Relaxed structures from a DFT study of CCHO adsorbed on Ir(211)

They can include metastable forms and reference structures, such as a clean host or a free molecule. Learned potentials proposed many of the starting structures, and made any amorphous part.

A slab (C2HIr72O), relaxed in rev-vdW-DF2 with the first 36 atoms held:
76
Lattice="10.5678 0 0 -2.1136 10.3543 0 0 0 25" pbc="T T F"
Ir 9.511 0.863 6
Ir 7.397 2.589 6
Ir 5.284 4.314 6
Ir 3.17 6.04 6
Ir 1.057 7.766 6
Ir -1.057 9.492 6
Ir 3.523 0 6.788
Ir 1.409 1.726 6.788
Ir -0.705 3.451 6.788
Ir 7.75 5.177 6.788
Ir 5.636 6.903 6.788
Ir 3.523 8.629 6.788
Ir 5.988 0.863 7.575
Ir 3.875 2.589 7.575
Ir 1.761 4.314 7.575
Ir -0.352 6.04 7.575
Ir 8.102 7.766 7.575
Ir 5.988 9.492 7.575
Ir 0 0 8.363
Ir 8.454 1.726 8.363
Ir 6.341 3.451 8.363
Ir 4.227 5.177 8.363
Ir 2.114 6.903 8.363
Ir 0 8.629 8.363
Ir 2.466 0.863 9.151
Ir 0.352 2.589 9.151
Ir 8.806 4.314 9.151
Ir 6.693 6.04 9.151
Ir 4.579 7.766 9.151
Ir 2.466 9.492 9.151
Ir 7.045 0 9.938
Ir 4.932 1.726 9.938
Ir 2.818 3.451 9.938
Ir 0.705 5.177 9.938
Ir -1.409 6.903 9.938
Ir 7.045 8.629 9.938
Ir 9.502 0.851 10.717
Ir 7.39 2.568 10.707
Ir 5.277 4.292 10.708
Ir 3.15 6.029 10.708
Ir 1.039 7.754 10.707
Ir -1.066 9.48 10.717
Ir 1.387 1.699 11.454
Ir 9.846 3.429 11.461
Ir 7.719 5.156 11.471
Ir 5.62 6.884 11.45
Ir 3.508 8.595 11.471
Ir 1.39 10.333 11.461
Ir 5.996 0.871 12.248
Ir -0.346 6.05 12.248
Ir 3.87 2.596 12.268
Ir 1.77 4.311 12.268
Ir 8.095 7.774 12.253
Ir 5.998 9.487 12.253
Ir 6.368 3.412 13.118
Ir 4.196 5.138 13.083
Ir 2.07 6.921 13.118
Ir 0 0 13.159
Ir 8.464 1.72 13.151
Ir -0.007 8.637 13.151
Ir 2.457 0.872 13.787
Ir 0.363 2.581 13.786
Ir 8.791 4.297 13.78
Ir 2.452 9.473 13.78
Ir 6.71 6.011 13.884
Ir 4.547 7.777 13.884
Ir 4.896 1.634 14.498
Ir 0.621 5.124 14.498
Ir 9.115 6.831 14.497
Ir 7.029 8.609 14.514
Ir 4.87 10.297 14.497
Ir 2.798 3.427 14.579
C 4.88 5.977 14.791
C 4.459 5.462 16.053
O 3.655 4.477 16.169
H 4.824 5.909 16.992

A slab (C2HIr72O), relaxed in rev-vdW-DF2 with the first 36 atoms held:
76
Lattice="10.5678 0 0 -2.1136 10.3543 0 0 0 25" pbc="T T F"
Ir 9.511 0.863 6
Ir 7.397 2.589 6
Ir 5.284 4.314 6
Ir 3.17 6.04 6
Ir 1.057 7.766 6
Ir -1.057 9.492 6
Ir 3.523 0 6.788
Ir 1.409 1.726 6.788
Ir -0.705 3.451 6.788
Ir 7.75 5.177 6.788
Ir 5.636 6.903 6.788
Ir 3.523 8.629 6.788
Ir 5.988 0.863 7.575
Ir 3.875 2.589 7.575
Ir 1.761 4.314 7.575
Ir -0.352 6.04 7.575
Ir 8.102 7.766 7.575
Ir 5.988 9.492 7.575
Ir 0 0 8.363
Ir 8.454 1.726 8.363
Ir 6.341 3.451 8.363
Ir 4.227 5.177 8.363
Ir 2.114 6.903 8.363
Ir 0 8.629 8.363
Ir 2.466 0.863 9.151
Ir 0.352 2.589 9.151
Ir 8.806 4.314 9.151
Ir 6.693 6.04 9.151
Ir 4.579 7.766 9.151
Ir 2.466 9.492 9.151
Ir 7.045 0 9.938
Ir 4.932 1.726 9.938
Ir 2.818 3.451 9.938
Ir 0.705 5.177 9.938
Ir -1.409 6.903 9.938
Ir 7.045 8.629 9.938
Ir 9.497 0.845 10.713
Ir 7.384 2.569 10.717
Ir 5.272 4.299 10.716
Ir 3.157 6.024 10.709
Ir 1.044 7.751 10.716
Ir -1.073 9.475 10.717
Ir 1.385 1.695 11.46
Ir 9.838 3.421 11.46
Ir 7.737 5.151 11.451
Ir 5.604 6.874 11.482
Ir 3.5 8.592 11.482
Ir 1.386 10.336 11.451
Ir 1.749 4.3 12.211
Ir 5.989 0.871 12.251
Ir 3.873 2.595 12.252
Ir -0.346 6.04 12.252
Ir 8.109 7.768 12.251
Ir 5.982 9.484 12.265
Ir 0.004 0.004 13.143
Ir 8.458 1.73 13.143
Ir 6.326 3.457 13.134
Ir 0.008 8.616 13.134
Ir 4.229 5.192 13.163
Ir 2.128 6.907 13.163
Ir 2.451 0.83 13.775
Ir 0.338 2.571 13.78
Ir 8.777 4.293 13.775
Ir 6.72 6.024 13.783
Ir 2.444 9.515 13.783
Ir 4.61 7.803 13.866
Ir 4.861 1.669 14.496
Ir 2.765 3.399 14.514
Ir 0.663 5.115 14.514
Ir 9.118 6.823 14.497
Ir 7.048 8.575 14.501
Ir 4.878 10.346 14.501
C 2.737 5.509 14.77
O 4.083 7.158 15.844
C 3.287 6.182 15.919
H 3.012 5.846 16.934

A slab (C2HIr72O), relaxed in rev-vdW-DF2 with the first 36 atoms held:
76
Lattice="10.5678 0 0 -2.1136 10.3543 0 0 0 25" pbc="T T F"
Ir 9.511 0.863 6
Ir 7.397 2.589 6
Ir 5.284 4.314 6
Ir 3.17 6.04 6
Ir 1.057 7.766 6
Ir -1.057 9.492 6
Ir 3.523 0 6.788
Ir 1.409 1.726 6.788
Ir -0.705 3.451 6.788
Ir 7.75 5.177 6.788
Ir 5.636 6.903 6.788
Ir 3.523 8.629 6.788
Ir 5.988 0.863 7.575
Ir 3.875 2.589 7.575
Ir 1.761 4.314 7.575
Ir -0.352 6.04 7.575
Ir 8.102 7.766 7.575
Ir 5.988 9.492 7.575
Ir 0 0 8.363
Ir 8.454 1.726 8.363
Ir 6.341 3.451 8.363
Ir 4.227 5.177 8.363
Ir 2.114 6.903 8.363
Ir 0 8.629 8.363
Ir 2.466 0.863 9.151
Ir 0.352 2.589 9.151
Ir 8.806 4.314 9.151
Ir 6.693 6.04 9.151
Ir 4.579 7.766 9.151
Ir 2.466 9.492 9.151
Ir 7.045 0 9.938
Ir 4.932 1.726 9.938
Ir 2.818 3.451 9.938
Ir 0.705 5.177 9.938
Ir -1.409 6.903 9.938
Ir 7.045 8.629 9.938
Ir 9.482 0.855 10.69
Ir 7.376 2.577 10.713
Ir 5.278 4.311 10.702
Ir 3.156 6.021 10.716
Ir 1.046 7.743 10.703
Ir -1.067 9.477 10.709
Ir 1.398 1.696 11.466
Ir 9.842 3.431 11.451
Ir 7.732 5.159 11.458
Ir 5.62 6.879 11.462
Ir 3.507 8.605 11.452
Ir 1.383 10.328 11.473
Ir 8.101 7.752 12.247
Ir 5.989 0.874 12.256
Ir 3.887 2.604 12.25
Ir 1.775 4.322 12.252
Ir -0.358 6.075 12.277
Ir 6.02 9.476 12.282
Ir 10.536 0.034 13.108
Ir 8.452 1.735 13.124
Ir 6.337 3.45 13.144
Ir 2.114 6.916 13.132
Ir 4.227 5.182 13.15
Ir 0.01 8.594 13.257
Ir 0.327 2.618 13.779
Ir 8.791 4.295 13.767
Ir 6.663 6.008 13.787
Ir 4.566 7.754 13.778
Ir 2.508 9.466 13.788
Ir 2.446 0.869 13.914
Ir 4.881 1.642 14.497
Ir 2.747 3.397 14.5
Ir 0.655 5.096 14.499
Ir 4.877 10.301 14.501
Ir 9.154 6.74 14.561
Ir 6.98 8.636 14.56
C -0.886 9.78 14.63
C -1.816 9.405 15.69
O 8.604 8.109 16.071
H 8.471 10.143 16.452

A slab (C2HIr72O), relaxed in rev-vdW-DF2 with the first 36 atoms held:
76
Lattice="10.5678 0 0 -2.1136 10.3543 0 0 0 25" pbc="T T F"
Ir 9.511 0.863 6
Ir 7.397 2.589 6
Ir 5.284 4.314 6
Ir 3.17 6.04 6
Ir 1.057 7.766 6
Ir -1.057 9.492 6
Ir 3.523 0 6.788
Ir 1.409 1.726 6.788
Ir -0.705 3.451 6.788
Ir 7.75 5.177 6.788
Ir 5.636 6.903 6.788
Ir 3.523 8.629 6.788
Ir 5.988 0.863 7.575
Ir 3.875 2.589 7.575
Ir 1.761 4.314 7.575
Ir -0.352 6.04 7.575
Ir 8.102 7.766 7.575
Ir 5.988 9.492 7.575
Ir 0 0 8.363
Ir 8.454 1.726 8.363
Ir 6.341 3.451 8.363
Ir 4.227 5.177 8.363
Ir 2.114 6.903 8.363
Ir 0 8.629 8.363
Ir 2.466 0.863 9.151
Ir 0.352 2.589 9.151
Ir 8.806 4.314 9.151
Ir 6.693 6.04 9.151
Ir 4.579 7.766 9.151
Ir 2.466 9.492 9.151
Ir 7.045 0 9.938
Ir 4.932 1.726 9.938
Ir 2.818 3.451 9.938
Ir 0.705 5.177 9.938
Ir -1.409 6.903 9.938
Ir 7.045 8.629 9.938
Ir 9.501 0.837 10.701
Ir 7.383 2.574 10.708
Ir 5.255 4.31 10.685
Ir 3.149 6.03 10.716
Ir 1.049 7.762 10.705
Ir -1.071 9.473 10.717
Ir 1.391 1.702 11.455
Ir 9.832 3.422 11.474
Ir 7.738 5.149 11.465
Ir 5.613 6.884 11.453
Ir 3.505 8.608 11.454
Ir 1.389 10.335 11.459
Ir 5.989 0.848 12.246
Ir -0.34 6.054 12.249
Ir 3.899 2.588 12.266
Ir 1.756 4.327 12.255
Ir 8.113 7.773 12.252
Ir 5.986 9.524 12.282
Ir 10.561 0.013 13.132
Ir 6.307 3.495 13.116
Ir 4.221 5.182 13.122
Ir 2.11 6.907 13.146
Ir 8.457 1.696 13.239
Ir 0.003 8.637 13.151
Ir 2.451 0.856 13.783
Ir 0.392 2.568 13.791
Ir 6.661 6.069 13.781
Ir 4.57 7.753 13.775
Ir 2.443 9.473 13.783
Ir 8.777 4.311 13.913
Ir 4.895 1.701 14.524
Ir 2.767 3.397 14.502
Ir 0.645 5.097 14.497
Ir 9.088 6.841 14.498
Ir 7.01 8.545 14.504
C 7.527 2.861 14.617
Ir 4.886 10.211 14.574
C 6.738 2.332 15.743
O 7.022 1.09 16.189
H 6.396 3.036 16.518

A slab (C2HIr72O), relaxed in rev-vdW-DF2 with the first 36 atoms held:
76
Lattice="10.5678 0 0 -2.1136 10.3543 0 0 0 25" pbc="T T F"
Ir 9.511 0.863 6
Ir 7.397 2.589 6
Ir 5.284 4.314 6
Ir 3.17 6.04 6
Ir 1.057 7.766 6
Ir -1.057 9.492 6
Ir 3.523 0 6.788
Ir 1.409 1.726 6.788
Ir -0.705 3.451 6.788
Ir 7.75 5.177 6.788
Ir 5.636 6.903 6.788
Ir 3.523 8.629 6.788
Ir 5.988 0.863 7.575
Ir 3.875 2.589 7.575
Ir 1.761 4.314 7.575
Ir -0.352 6.04 7.575
Ir 8.102 7.766 7.575
Ir 5.988 9.492 7.575
Ir 0 0 8.363
Ir 8.454 1.726 8.363
Ir 6.341 3.451 8.363
Ir 4.227 5.177 8.363
Ir 2.114 6.903 8.363
Ir 0 8.629 8.363
Ir 2.466 0.863 9.151
Ir 0.352 2.589 9.151
Ir 8.806 4.314 9.151
Ir 6.693 6.04 9.151
Ir 4.579 7.766 9.151
Ir 2.466 9.492 9.151
Ir 7.045 0 9.938
Ir 4.932 1.726 9.938
Ir 2.818 3.451 9.938
Ir 0.705 5.177 9.938
Ir -1.409 6.903 9.938
Ir 7.045 8.629 9.938
Ir 9.496 0.848 10.708
Ir 7.369 2.584 10.685
Ir 5.263 4.304 10.716
Ir 3.162 6.036 10.705
Ir 1.043 7.747 10.718
Ir -1.066 9.465 10.7
Ir 1.377 1.696 11.474
Ir 9.851 3.423 11.465
Ir 7.726 5.158 11.453
Ir 5.618 6.882 11.454
Ir 3.502 8.61 11.458
Ir 1.39 10.33 11.456
Ir 1.774 4.329 12.248
Ir 5.988 9.476 12.246
Ir 6.011 0.863 12.264
Ir 3.869 2.6 12.255
Ir -0.342 6.046 12.253
Ir 8.099 7.797 12.282
Ir 8.419 1.769 13.118
Ir 6.334 3.456 13.122
Ir 4.223 5.181 13.146
Ir -0.008 8.641 13.132
Ir 2.116 6.911 13.151
Ir 8.456 10.324 13.235
Ir 2.505 0.842 13.792
Ir 8.774 4.342 13.781
Ir 6.684 6.026 13.776
Ir 4.557 7.748 13.783
Ir 2.452 9.484 13.784
Ir 0.323 2.583 13.913
Ir 4.881 1.67 14.502
Ir 2.756 3.371 14.497
Ir 0.634 5.113 14.498
Ir 9.124 6.819 14.504
Ir 4.897 10.327 14.525
C 9.64 1.133 14.616
Ir 6.995 8.487 14.574
C 8.861 0.592 15.744
O 7.067 9.712 16.188
H 8.519 1.291 16.524
